Relaxed crystal structures

CsMg2Au2 (I4/mmm), relaxed in PBE:
{"group": "I4/mmm", "cell": {"a": 4.688, "c": 14.317}, "sites": [["Cs", "2a", 0, 0, 0], ["Mg", "4d", 0, 0.5, 0.25], ["Au", "4e", 0, 0, 0.3474]]}

CsLi2Au2 (I4/mmm), relaxed in PBE:
{"group": "I4/mmm", "cell": {"a": 4.611, "c": 13.026}, "sites": [["Cs", "2a", 0, 0, 0], ["Li", "4d", 0, 0.5, 0.25], ["Au", "4e", 0, 0, 0.3522]]}

CsAu2Al2 (I4/mmm), relaxed in PBE:
{"group": "I4/mmm", "cell": {"a": 4.637, "c": 14.096}, "sites": [["Cs", "2a", 0, 0, 0], ["Al", "4d", 0, 0.5, 0.25], ["Au", "4e", 0, 0, 0.3271]]}

KAu2Al2 (I4/mmm), relaxed in PBE:
{"group": "I4/mmm", "cell": {"a": 4.467, "c": 11.404}, "sites": [["K", "2a", 0, 0, 0], ["Al", "4d", 0, 0.5, 0.25], ["Au", "4e", 0, 0, 0.3686]]}

BaAu2Be2 (I4/mmm), relaxed in PBE:
{"group": "I4/mmm", "cell": {"a": 4.166, "c": 12.03}, "sites": [["Ba", "2a", 0, 0, 0], ["Be", "4d", 0, 0.5, 0.25], ["Au", "4e", 0, 0, 0.3425]]}

CsCa2Au2 (I4/mmm), relaxed in PBE:
{"group": "I4/mmm", "cell": {"a": 5.171, "c": 12.649}, "sites": [["Cs", "2a", 0, 0, 0], ["Ca", "4d", 0, 0.5, 0.25], ["Au", "4e", 0, 0, 0.3828]]}

CsSc2Au2 (I4/mmm), relaxed in PBE:
{"group": "I4/mmm", "cell": {"a": 4.674, "c": 16.083}, "sites": [["Cs", "2a", 0, 0, 0], ["Sc", "4d", 0, 0.5, 0.25], ["Au", "4e", 0, 0, 0.3409]]}

CsY2Au2 (I4/mmm), relaxed in PBE:
{"group": "I4/mmm", "cell": {"a": 5.013, "c": 16.1}, "sites": [["Cs", "2a", 0, 0, 0], ["Y", "4d", 0, 0.5, 0.25], ["Au", "4e", 0, 0, 0.3423]]}

Sc2AuSi2 (I4/mmm), relaxed in PBE:
{"group": "I4/mmm", "cell": {"a": 5.231, "c": 7.599}, "sites": [["Au", "2a", 0, 0, 0], ["Sc", "4d", 0, 0.5, 0.25], ["Si", "4e", 0, 0, 0.3383]]}
